Relaxed structures from a DFT study of a Si dangling bond (backed by three Si) near the interface of Al2O3/SiO2 on Si(001)

They can include metastable forms and reference structures, such as a clean host or a free molecule. Learned potentials proposed many of the starting structures, and made any amorphous part.

A periodic cell (Al42H3O119Si118, charge -1), relaxed in r2SCAN:
282
Lattice="10.8885 0 0 0 10.8885 0 -0.3053 0.1939 35.7492" pbc="T T T"
Si 7.093 7.085 0.088
Si 1.054 6.574 0.277
Si 6.61 1.137 0.433
Si 9.248 9.377 0.404
Si 3.603 3.558 0.528
Si 9.834 4.28 0.521
Si 1.997 1.796 0.615
Si 4.314 9.942 0.554
Si 5.478 8.155 1.528
Si 2.689 5.44 1.6
Si 8.168 5.525 1.598
Si 0.003 8.211 1.639
Si 5.443 2.726 1.728
Si 0.146 2.726 1.756
Si 8.144 10.891 1.782
Si 2.868 0.143 2.009
Si 4.105 6.813 2.928
Si 9.584 1.378 3.044
Si 6.829 4.151 2.991
Si 9.531 6.854 3.042
Si 1.409 4.145 3.134
Si 6.783 9.492 3.072
Si 1.376 9.553 3.056
Si 4.231 1.459 3.308
Si 8.208 2.773 4.366
Si -0.007 5.483 4.431
Si 5.459 5.49 4.369
Si 2.765 8.168 4.365
Si 8.185 8.192 4.432
Si 0.022 10.91 4.433
Si 2.781 2.823 4.525
Si 5.525 10.865 4.525
Si 1.388 1.399 5.794
Si 6.901 1.394 5.788
Si 9.539 4.107 5.794
Si 4.144 4.172 5.836
Si 1.395 6.833 5.761
Si 6.817 6.83 5.773
Si 4.098 9.521 5.805
Si 9.55 9.56 5.796
Si 5.512 2.753 7.129
Si 8.178 5.479 7.144
Si 0.04 8.192 7.127
Si 2.743 10.914 7.143
Si 8.225 0.043 7.176
Si 0.031 2.754 7.165
Si 2.745 5.504 7.17
Si 5.472 8.178 7.169
Si 4.132 1.395 8.479
Si 9.582 1.384 8.541
Si 1.396 4.126 8.536
Si 6.827 4.124 8.511
Si 4.093 6.846 8.541
Si 9.566 6.837 8.5
Si 1.392 9.543 8.499
Si 6.848 9.557 8.522
Si 8.217 2.79 9.844
Si 2.802 2.761 9.865
Si 0.032 5.503 9.899
Si 5.436 5.462 9.877
Si 2.733 8.204 9.897
Si 8.226 8.196 9.887
Si 0.049 10.873 9.874
Si 5.448 10.902 9.86
Si 6.822 1.425 11.134
Si 1.453 1.345 11.162
Si 9.556 4.135 11.242
Si 6.817 6.82 11.195
Si 4.092 4.144 11.309
Si 1.389 6.869 11.306
Si 4.092 9.541 11.266
Si 9.624 9.509 11.292
Si 8.217 0.097 12.439
Si 0.143 2.757 12.453
Si 5.526 2.759 12.57
Si 8.158 5.501 12.591
Si 5.467 8.148 12.583
Si 2.731 10.904 12.627
Si 2.694 5.499 12.713
Si 0.062 8.154 12.794
Si 9.61 1.462 13.728
Si 6.872 9.621 13.755
Si 4.117 1.426 13.884
Si 1.209 4.135 14.009
Si 6.892 4.074 13.987
Si 9.539 6.655 14.083
Si 4.155 6.823 14.093
Si 1.453 9.615 14.185
Si 8.752 3.148 15.116
Si 8.401 8.474 15.078
Si 5.41 10.817 15.115
Si 2.892 2.977 15.158
Si 10.556 10.826 15.23
Si 5.25 5.097 15.328
Si 3.204 8.537 15.434
O 9.585 9.534 15.413
Si 10.405 4.928 15.51
O 4.027 4.061 15.62
O 4.387 9.636 15.612
H 6.052 0.526 16.315
O 8.309 2.241 16.464
O 2.337 2.348 16.572
O 7.694 8.326 16.572
O 10.451 0.657 16.711
O 5.792 5.391 16.842
O 2.957 8.158 17.039
Si 9.194 1.352 17.492
Si 8.081 7.825 18.026
O 7.87 6.247 18.107
Si 2.567 2.385 18.152
O 3.851 10.414 18.23
Si 6.486 5.422 18.281
O 8.324 0.3 18.355
Si 3.273 8.911 18.427
O 9.825 2.434 18.525
O 4.139 2.025 18.556
O 9.575 8.078 18.606
O 2.29 3.838 18.843
O 1.622 1.293 18.88
O 6.911 4.011 18.958
O 7.081 8.657 19.143
O 1.847 9.058 19.219
Si 4.33 0.612 19.308
O 5.647 6.147 19.42
O 4.206 8.295 19.556
Al 7.605 10.368 19.677
O 5.838 0.25 19.894
Al 5.74 7.728 20.049
Si 9.935 2.726 20.075
Si 9.682 8.023 20.229
O 0.082 3.926 20.309
Si 1.699 4.045 20.337
Al 1.527 1.033 20.571
Si 7.05 3.806 20.553
O 9.184 9.549 20.617
O 3.483 0.695 20.748
O 10.539 1.344 20.842
O 8.517 3.092 20.755
O 0.267 7.876 20.842
Si 1.554 8.788 20.753
O 2.14 5.434 20.943
O 8.919 6.809 20.884
O 5.883 2.826 21.049
O 2.142 2.679 21.24
O 7.802 0.46 21.31
Al 6.248 1.191 21.413
O 1.359 10.278 21.485
O 7.146 5.054 21.618
Al 9.495 10.968 21.645
O 6.053 7.953 21.752
O 2.519 8.174 21.929
Al 8.796 5.628 22.135
Al 3.551 1.931 22.212
Al 2.841 6.402 22.157
O 4.462 5.84 22.493
O 5.146 1.156 22.783
O 9.854 4.531 22.888
Al 6.251 5.978 23.011
Al 2.34 9.922 23.038
Al 5.564 8.634 23.237
O 10.012 10.844 23.258
O 2.597 0.822 23.371
O 3.358 3.165 23.539
O 8.057 6.444 23.536
O 4.034 9.535 23.542
O 2.321 5.839 23.77
Al 4.004 4.775 23.91
O 5.875 4.56 24.044
O 6.393 10.003 24.08
O 0.499 2.471 24.235
Al 4.92 11.007 24.159
O 5.798 7.282 24.29
Al 10.108 3.745 24.367
O -0.158 7.534 24.448
Al 10.188 1.157 24.466
Al 2.204 2.193 24.504
O 1.657 9.428 24.604
Al 1.026 6.286 24.829
Al 8.999 7.21 24.776
O 8.955 2.355 24.883
O 8.828 8.949 25.025
Al -0.148 9.278 25.202
O -0.064 4.968 25.418
Al 7.318 9.628 25.535
O -0.115 0.169 25.727
O 4.095 4.726 25.693
Al 3.137 9.394 25.657
O 4.163 10.956 25.75
Al 5.934 4.263 25.775
O 3.751 7.769 25.916
O 5.779 2.325 25.962
Al 5.396 7.203 26.008
Al 7.633 2.136 26.197
O 2.662 2.186 26.215
O 7.693 0.242 26.308
O 7.617 3.938 26.35
O 1.478 6.568 26.52
O 8.853 6.753 26.507
O 6.233 8.675 26.625
O 6.284 5.855 26.718
Al 4.326 1.719 26.816
O -0.153 9.071 27.025
Al 3.328 4.701 27.241
Al 0.275 5.357 27.2
Al 7.98 5.391 27.307
O 2.492 9.22 27.318
Al 2.624 7.454 27.531
Al 0.176 10.984 27.46
O 1.646 4.232 27.56
O -0.064 2.078 27.698
Al 9.6 7.936 27.719
O 9.649 4.524 27.816
O 8.1 1.919 27.949
Al 1.657 2.421 27.87
O 4.186 3.324 27.988
O 3.896 6.209 27.958
O 1.765 0.585 28.068
Al 8.121 10.975 28.054
O 8.183 8.903 28.239
O 4.366 0.715 28.404
Al 9.461 2.87 28.426
Al 6.402 8.758 28.429
O 10.568 6.629 28.488
Al 3.037 10.363 28.489
O 9.778 10.851 28.702
O 4.64 9.036 28.882
O 6.674 10.722 29.001
O 8.08 5.762 29.324
O 6.027 7.129 29.418
O 2.309 7.249 29.407
Si 5.473 0.708 29.707
O 2.262 2.729 29.679
Al 9.898 5.305 29.661
Al 4.124 6.727 29.683
Al 4.04 3.272 29.761
O 9.349 3.558 30.048
O 5.366 2.216 30.221
O 0.8 4.842 30.233
O 2.832 9.89 30.198
Si 9.948 10.756 30.35
O 4.098 5.019 30.431
Si 7.105 6.469 30.456
Si 4.316 9.245 30.514
O 0.561 0.183 30.685
Al 1.219 6.72 30.732
O 9.677 9.215 30.697
O 8.923 0.925 30.918
Si 1.377 3.443 30.934
O 5.146 10.564 30.942
O 10.246 6.636 30.997
O 4.334 7.82 31.174
O 7.842 7.65 31.274
Al 9.425 2.507 31.471
Al 1.7 10.132 31.509
Si 9.393 7.912 31.574
O 0.257 2.678 31.736
O 6.583 5.584 31.716
O 2.693 3.616 31.934
O 1.181 8.445 31.928
Si 3.37 5.092 31.99
O 2.226 6.16 32.025
O 8.292 2.876 32.663
O 2.612 10.949 32.707
O 4.457 5.337 33.12
O 9.813 8.069 33.129
Si 6.048 5.551 33.289
Si 0.502 8.378 33.45
O 0.638 9.903 33.963
Si 7.73 3.114 34.109
O 6.598 4.266 34.051
Si 2.015 10.784 34.177
O 6.338 6.792 34.304
O 1.131 7.368 34.528
O 7.025 1.837 34.807
H 3.634 3.955 34.849
O 1.577 1.286 34.864
O 8.953 3.622 35.025
O 3.006 9.832 35.044
H 9.46 10.319 34.992
O 7.883 8.453 35.553
O 5.157 0.259 35.704
O 10.549 5.602 35.654

A periodic cell (Al42H3O119Si118, net moment 1 μB), relaxed in r2SCAN:
282
Lattice="10.8885 0 0 0 10.8885 0 -0.3053 0.1939 35.7492" pbc="T T T"
Si 7.101 7.082 0.081
Si 1.066 6.567 0.271
Si 6.621 1.134 0.424
Si 9.258 9.376 0.396
Si 3.614 3.554 0.524
Si 9.844 4.271 0.52
Si 2.007 1.792 0.615
Si 4.323 9.938 0.552
Si 5.489 8.151 1.525
Si 2.7 5.435 1.596
Si 8.179 5.521 1.593
Si 0.014 8.208 1.631
Si 5.454 2.722 1.722
Si 0.159 2.723 1.758
Si 8.156 10.889 1.776
Si 2.88 0.14 2.01
Si 4.117 6.808 2.921
Si 9.595 1.374 3.039
Si 6.841 4.147 2.984
Si 9.544 6.851 3.034
Si 1.387 9.548 3.049
Si 1.423 4.143 3.132
Si 6.796 9.489 3.065
Si 4.245 1.457 3.305
Si 8.22 2.769 4.36
Si 0.006 5.483 4.426
Si 5.471 5.486 4.361
Si 2.777 8.164 4.357
Si 8.198 8.188 4.423
Si 0.034 10.905 4.425
Si 2.795 2.82 4.52
Si 5.539 10.861 4.519
Si 1.401 1.395 5.784
Si 6.914 1.389 5.782
Si 9.552 4.104 5.785
Si 4.158 4.167 5.829
Si 1.411 6.831 5.756
Si 6.83 6.826 5.763
Si 4.111 9.517 5.796
Si 9.562 9.555 5.788
Si 5.524 2.748 7.122
Si 8.191 5.475 7.132
Si 0.054 8.191 7.119
Si 2.757 10.911 7.132
Si 0.045 2.75 7.153
Si 2.762 5.5 7.163
Si 5.486 8.174 7.158
Si 8.237 10.925 7.168
Si 4.144 1.388 8.47
Si 9.596 1.379 8.528
Si 1.41 4.122 8.524
Si 6.841 4.12 8.498
Si 4.112 6.844 8.534
Si 9.58 6.832 8.487
Si 1.409 9.541 8.49
Si 6.86 9.55 8.513
Si 8.226 2.78 9.827
Si 2.814 2.759 9.853
Si 0.048 5.502 9.886
Si 5.457 5.458 9.868
Si 2.752 8.205 9.888
Si 8.242 8.189 9.875
Si 0.065 10.873 9.862
Si 5.458 10.893 9.851
Si 6.832 1.417 11.12
Si 1.473 1.338 11.154
Si 9.567 4.127 11.216
Si 6.833 6.821 11.192
Si 4.11 4.139 11.29
Si 1.404 6.868 11.291
Si 4.108 9.534 11.266
Si 9.638 9.507 11.272
Si 8.219 0.079 12.42
Si 0.132 2.734 12.431
Si 5.526 2.741 12.553
Si 8.161 5.472 12.577
Si 5.481 8.142 12.589
Si 2.746 10.898 12.627
Si 2.735 5.518 12.689
Si 0.096 8.176 12.773
Si 9.621 1.421 13.717
Si 6.876 9.627 13.755
Si 4.135 1.411 13.887
Si 1.302 4.085 13.946
Si 6.865 4.067 13.976
Si 9.509 6.733 14.033
Si 4.171 6.825 14.105
Si 1.472 9.617 14.192
Si 8.657 3.036 15.092
Si 8.386 8.509 15.107
Si 5.422 10.812 15.13
Si 2.927 2.942 15.184
Si 10.316 4.828 15.171
Si 10.576 10.819 15.248
Si 5.252 5.096 15.348
Si 3.213 8.535 15.447
O 9.607 9.524 15.43
O 4.027 4.06 15.631
O 4.402 9.628 15.616
H 6.066 0.522 16.326
O 8.29 2.208 16.482
O 2.331 2.337 16.58
O 7.692 8.332 16.586
O 10.457 0.668 16.712
O 5.814 5.367 16.849
O 2.949 8.154 17.039
Si 9.199 1.334 17.519
Si 8.085 7.822 18.044
O 7.896 6.238 18.073
Si 2.571 2.366 18.169
O 3.857 10.398 18.235
Si 6.516 5.412 18.29
O 8.336 0.273 18.365
Si 3.272 8.899 18.439
O 4.145 2.005 18.549
O 9.82 2.44 18.525
O 9.582 8.072 18.611
O 2.29 3.825 18.839
O 1.622 1.275 18.885
O 6.943 4.004 18.964
O 7.085 8.646 19.147
O 1.847 9.039 19.227
Si 4.338 0.596 19.317
O 5.68 6.144 19.419
O 4.21 8.264 19.545
Al 7.611 10.353 19.702
O 5.846 0.236 19.898
Si 9.944 2.716 20.086
Al 5.744 7.722 20.064
Si 9.687 8.013 20.241
O 0.092 3.918 20.299
Si 1.71 4.035 20.345
Al 1.536 1.017 20.583
Si 7.063 3.794 20.565
O 9.184 9.538 20.625
O 3.489 0.686 20.75
O 10.545 1.33 20.835
O 8.526 3.075 20.762
Si 1.561 8.774 20.766
O 2.157 5.425 20.938
O 8.921 6.79 20.873
O 0.271 7.864 20.85
O 5.89 2.812 21.038
O 2.15 2.669 21.237
O 7.808 0.454 21.314
Al 6.252 1.182 21.426
O 1.368 10.265 21.489
O 7.156 5.041 21.626
O 6.064 7.978 21.749
Al 9.5 10.96 21.657
O 2.532 8.157 21.929
Al 8.806 5.621 22.144
Al 3.555 1.922 22.228
Al 2.856 6.388 22.165
O 4.479 5.828 22.497
O 5.151 1.152 22.792
O 9.863 4.514 22.882
Al 6.265 5.955 23.037
Al 2.351 9.919 23.052
Al 5.574 8.629 23.247
O 10.023 10.843 23.262
O 2.59 0.819 23.368
O 3.359 3.159 23.542
O 8.069 6.433 23.542
O 4.048 9.539 23.531
O 2.331 5.825 23.772
Al 4.012 4.764 23.92
O 5.883 4.538 24.054
O 6.408 9.994 24.089
O 0.504 2.464 24.24
Al 4.939 10.999 24.173
O 5.806 7.27 24.292
Al 10.114 3.738 24.371
Al 10.195 1.15 24.479
Al 2.207 2.186 24.515
O -0.145 7.525 24.45
O 1.669 9.419 24.612
Al 1.038 6.278 24.835
Al 9.012 7.199 24.787
O 8.961 2.348 24.886
O 8.841 8.939 25.028
Al -0.136 9.266 25.215
O -0.058 4.963 25.417
Al 7.332 9.617 25.545
O -0.102 0.157 25.733
O 4.102 4.716 25.699
Al 3.143 9.387 25.673
Al 5.939 4.249 25.788
O 4.167 10.945 25.754
O 3.759 7.762 25.914
O 5.786 2.31 25.965
Al 5.402 7.194 26.016
Al 7.641 2.125 26.204
O 2.672 2.177 26.222
O 7.706 0.232 26.313
O 7.622 3.927 26.36
O 1.488 6.557 26.525
O 8.863 6.743 26.515
O 6.242 8.665 26.629
O 6.293 5.846 26.719
Al 4.335 1.712 26.827
O -0.142 9.061 27.034
Al 3.336 4.693 27.249
Al 0.283 5.347 27.204
Al 7.989 5.38 27.315
O 2.5 9.209 27.33
Al 2.63 7.443 27.541
Al 0.185 10.978 27.469
O 1.654 4.222 27.563
O -0.055 2.067 27.698
Al 9.611 7.926 27.73
O 9.659 4.513 27.818
Al 1.665 2.411 27.878
O 8.108 1.909 27.956
O 4.198 3.317 27.992
O 3.907 6.203 27.96
O 1.776 0.576 28.074
Al 8.13 10.966 28.061
O 8.192 8.895 28.242
O 4.376 0.706 28.411
Al 9.471 2.86 28.427
Al 6.412 8.75 28.435
O 10.58 6.617 28.495
Al 3.047 10.355 28.498
O 9.786 10.844 28.709
O 4.651 9.026 28.889
O 6.684 10.712 29.007
O 8.09 5.75 29.329
O 6.039 7.118 29.421
O 2.32 7.237 29.413
Si 5.485 0.699 29.715
O 2.273 2.72 29.685
Al 9.908 5.293 29.666
Al 4.137 6.719 29.687
Al 4.052 3.263 29.766
O 9.363 3.545 30.05
O 5.377 2.207 30.227
O 0.811 4.831 30.238
O 2.845 9.88 30.205
O 4.108 5.01 30.436
Si 9.957 10.746 30.357
Si 7.116 6.459 30.459
Si 4.329 9.234 30.521
O 0.571 0.176 30.687
Al 1.229 6.702 30.733
O 9.692 9.203 30.701
O 8.933 0.911 30.933
Si 1.388 3.432 30.94
O 5.158 10.554 30.95
O 10.257 6.625 31.003
O 4.347 7.809 31.18
O 7.853 7.64 31.279
Al 9.437 2.497 31.474
Al 1.71 10.126 31.509
Si 9.403 7.901 31.577
O 0.268 2.668 31.745
O 6.593 5.575 31.72
O 2.704 3.608 31.941
O 1.193 8.442 31.936
Si 3.379 5.085 31.993
O 2.236 6.153 32.031
O 8.304 2.882 32.663
O 2.611 10.942 32.715
O 4.466 5.324 33.127
O 9.823 8.057 33.134
Si 6.056 5.545 33.289
Si 0.511 8.37 33.45
O 0.64 9.89 33.984
Si 7.741 3.112 34.106
O 6.616 4.271 34.066
Si 2.014 10.774 34.182
O 6.341 6.791 34.305
O 1.144 7.358 34.529
O 7.03 1.833 34.8
H 3.647 3.954 34.847
O 1.578 1.277 34.873
O 8.963 3.6 35.037
H 9.466 10.32 34.985
O 3.01 9.827 35.052
O 7.891 8.451 35.558
O 5.168 0.254 35.709
O 10.559 5.594 35.659

A periodic cell (Al42H3O119Si118, charge +1), relaxed in r2SCAN:
282
Lattice="10.8885 0 0 0 10.8885 0 -0.3053 0.1939 35.7492" pbc="T T T"
Si 7.102 7.083 0.068
Si 1.074 6.566 0.259
Si 6.629 1.138 0.415
Si 9.262 9.383 0.379
Si 3.622 3.558 0.515
Si 9.847 4.27 0.516
Si 4.327 9.941 0.547
Si 2.014 1.793 0.609
Si 5.495 8.153 1.524
Si 2.707 5.436 1.592
Si 8.185 5.528 1.592
Si 0.02 8.214 1.618
Si 5.461 2.728 1.717
Si 0.168 2.724 1.76
Si 8.165 10.894 1.771
Si 2.886 0.145 2.013
Si 4.123 6.811 2.915
Si 9.601 1.378 3.034
Si 6.848 4.151 2.979
Si 9.555 6.858 3.025
Si 1.391 9.551 3.04
Si 1.43 4.147 3.126
Si 6.803 9.493 3.055
Si 4.253 1.463 3.298
Si 8.227 2.773 4.357
Si 0.018 5.489 4.424
Si 5.477 5.489 4.358
Si 2.784 8.168 4.352
Si 8.207 8.194 4.418
Si 0.042 10.91 4.421
Si 2.801 2.825 4.518
Si 5.549 10.864 4.515
Si 1.408 1.399 5.776
Si 6.921 1.391 5.779
Si 9.56 4.111 5.775
Si 4.166 4.17 5.824
Si 1.425 6.835 5.754
Si 6.839 6.831 5.753
Si 4.117 9.523 5.786
Si 9.572 9.559 5.779
Si 5.53 2.749 7.117
Si 0.052 2.758 7.144
Si 8.198 5.482 7.127
Si 0.063 8.193 7.111
Si 2.765 10.917 7.128
Si 2.781 5.506 7.169
Si 5.495 8.179 7.151
Si 8.248 10.923 7.167
Si 4.149 1.397 8.466
Si 9.601 1.39 8.516
Si 1.413 4.131 8.515
Si 6.844 4.128 8.488
Si 9.585 6.841 8.478
Si 4.132 6.857 8.538
Si 1.414 9.545 8.479
Si 6.861 9.555 8.509
Si 2.818 2.772 9.843
Si 8.223 2.784 9.816
Si 0.069 10.879 9.844
Si 0.052 5.515 9.879
Si 5.484 5.465 9.884
Si 2.763 8.215 9.883
Si 8.249 8.191 9.877
Si 5.464 10.9 9.85
Si 1.492 1.33 11.132
Si 6.833 1.428 11.118
Si 9.58 4.12 11.194
Si 6.864 6.826 11.216
Si 4.113 4.148 11.284
Si 1.412 6.878 11.279
Si 4.131 9.527 11.262
Si 9.639 9.524 11.255
Si 8.217 0.087 12.415
Si 0.133 2.711 12.394
Si 5.514 2.748 12.553
Si 8.201 5.43 12.625
Si 5.494 8.139 12.608
Si 2.764 10.903 12.612
Si 2.749 5.539 12.681
Si 0.112 8.21 12.744
Si 9.608 1.441 13.703
Si 6.852 9.667 13.758
Si 4.113 1.435 13.887
Si 1.289 4.1 13.898
Si 6.811 4.079 14.006
Si 9.506 6.833 14.024
Si 4.155 6.849 14.12
Si 1.46 9.659 14.163
Si 10.222 4.824 14.947
Si 8.586 3.012 15.086
Si 8.36 8.572 15.116
Si 5.392 10.841 15.145
Si 2.893 2.951 15.197
Si 10.573 10.857 15.247
Si 5.209 5.125 15.394
Si 3.174 8.572 15.429
O 9.61 9.557 15.401
O 3.971 4.091 15.62
O 4.386 9.638 15.605
H 6.041 0.543 16.341
O 8.292 2.21 16.489
O 2.298 2.344 16.581
O 7.696 8.364 16.587
O 10.459 0.689 16.711
O 5.746 5.363 16.903
O 2.849 8.203 16.999
Si 9.203 1.339 17.541
O 7.88 6.242 18.016
Si 8.08 7.826 18.045
Si 2.554 2.363 18.177
O 3.842 10.394 18.229
Si 6.513 5.42 18.322
O 8.34 0.27 18.365
Si 3.221 8.907 18.413
O 4.13 1.998 18.531
O 9.819 2.455 18.53
O 9.577 8.056 18.616
O 2.28 3.825 18.837
O 1.607 1.271 18.885
O 6.953 4.01 18.977
O 7.076 8.657 19.118
O 1.822 9.063 19.235
Si 4.328 0.593 19.312
O 4.173 8.184 19.436
O 5.737 6.156 19.485
Al 7.603 10.35 19.709
O 5.838 0.239 19.881
Al 5.715 7.771 20.041
Si 9.95 2.721 20.099
O 0.098 3.925 20.303
Si 9.682 8.008 20.251
Si 1.717 4.035 20.354
Al 1.531 1.008 20.589
Si 7.064 3.788 20.582
O 9.179 9.535 20.623
O 3.481 0.68 20.742
O 10.543 1.327 20.832
O 8.53 3.075 20.768
Si 1.556 8.771 20.778
O 2.188 5.418 20.943
O 8.911 6.784 20.878
O 0.269 7.855 20.857
O 5.889 2.803 21.037
O 2.151 2.662 21.233
O 7.802 0.458 21.299
Al 6.238 1.167 21.426
O 1.362 10.259 21.504
O 7.163 5.023 21.657
O 6.014 8.206 21.673
Al 9.489 10.962 21.66
O 2.554 8.155 21.915
Al 3.546 1.916 22.238
Al 8.82 5.609 22.15
Al 2.888 6.388 22.167
O 4.514 5.833 22.517
O 5.137 1.139 22.791
O 9.881 4.5 22.878
Al 6.292 5.888 23.101
Al 2.348 9.923 23.068
Al 5.573 8.653 23.242
O 10.003 10.854 23.263
O 2.578 0.819 23.37
O 3.35 3.154 23.546
O 8.082 6.401 23.56
O 4.036 9.537 23.587
O 2.346 5.823 23.769
Al 4.004 4.755 23.935
O 5.876 4.492 24.086
O 6.411 10.006 24.102
O 0.501 2.453 24.249
Al 4.948 11.011 24.2
O 5.837 7.276 24.263
Al 10.119 3.73 24.375
Al 10.185 1.143 24.494
Al 2.201 2.179 24.529
O -0.138 7.511 24.456
O 1.664 9.407 24.616
Al 1.049 6.267 24.837
Al 9.023 7.186 24.801
O 8.958 2.352 24.901
O 8.849 8.926 25.027
Al -0.129 9.251 25.23
O -0.051 4.955 25.418
Al 7.346 9.614 25.545
O -0.106 0.143 25.738
O 4.091 4.699 25.71
Al 3.16 9.37 25.655
Al 5.922 4.226 25.826
O 4.165 10.946 25.771
O 3.774 7.742 25.902
O 5.782 2.285 25.97
Al 5.423 7.197 25.996
Al 7.639 2.112 26.219
O 2.669 2.17 26.232
O 7.723 0.223 26.32
O 7.602 3.909 26.398
O 1.5 6.54 26.527
O 8.87 6.732 26.526
O 6.252 8.662 26.624
O 6.295 5.846 26.708
Al 4.33 1.696 26.837
O -0.136 9.047 27.045
Al 0.287 5.336 27.208
Al 3.328 4.682 27.26
Al 7.987 5.373 27.325
O 2.516 9.194 27.316
Al 2.643 7.432 27.538
Al 0.185 10.966 27.476
O 1.65 4.207 27.578
O -0.056 2.051 27.705
Al 9.616 7.914 27.743
O 9.661 4.503 27.82
Al 1.664 2.396 27.888
O 8.106 1.894 27.971
O 4.207 3.31 27.995
O 3.91 6.187 27.968
O 1.778 0.56 28.079
Al 8.133 10.953 28.071
O 8.196 8.879 28.251
O 4.376 0.697 28.422
Al 9.47 2.849 28.428
Al 6.416 8.739 28.434
O 10.589 6.604 28.504
Al 3.054 10.339 28.49
O 9.786 10.83 28.719
O 4.654 9.013 28.887
O 6.683 10.696 29.01
O 8.094 5.74 29.333
O 6.043 7.107 29.423
O 2.325 7.23 29.412
Si 5.488 0.687 29.721
O 2.282 2.708 29.697
Al 9.91 5.278 29.668
Al 4.139 6.707 29.69
Al 4.062 3.25 29.768
O 9.366 3.533 30.052
O 5.384 2.195 30.235
O 0.814 4.817 30.244
O 2.851 9.869 30.201
O 4.109 4.997 30.444
Si 9.957 10.736 30.365
Si 7.119 6.452 30.46
Si 4.334 9.221 30.519
O 0.571 0.174 30.689
Al 1.23 6.679 30.717
O 9.7 9.192 30.711
Si 1.392 3.419 30.949
O 8.933 0.897 30.95
O 10.263 6.612 31.009
O 5.16 10.541 30.955
O 4.353 7.797 31.182
O 7.858 7.625 31.289
Al 9.441 2.485 31.473
Al 1.716 10.123 31.496
Si 9.409 7.887 31.582
O 6.592 5.566 31.722
O 0.27 2.657 31.753
O 1.198 8.449 31.945
O 2.696 3.606 31.962
Si 3.376 5.08 31.996
O 2.238 6.156 32.028
O 8.311 2.892 32.662
O 2.598 10.938 32.719
O 4.463 5.318 33.135
O 9.829 8.043 33.143
Si 6.052 5.542 33.284
Si 0.516 8.366 33.449
O 0.635 9.874 34.02
Si 7.743 3.116 34.1
O 6.623 4.279 34.078
Si 2.004 10.766 34.182
O 6.338 6.792 34.304
O 1.158 7.349 34.526
O 7.03 1.834 34.793
H 3.659 3.962 34.841
O 1.574 1.272 34.88
O 8.961 3.588 35.05
H 9.456 10.331 34.967
O 3.012 9.83 35.057
O 7.89 8.456 35.562
O 5.174 0.256 35.717
O 10.564 5.593 35.666
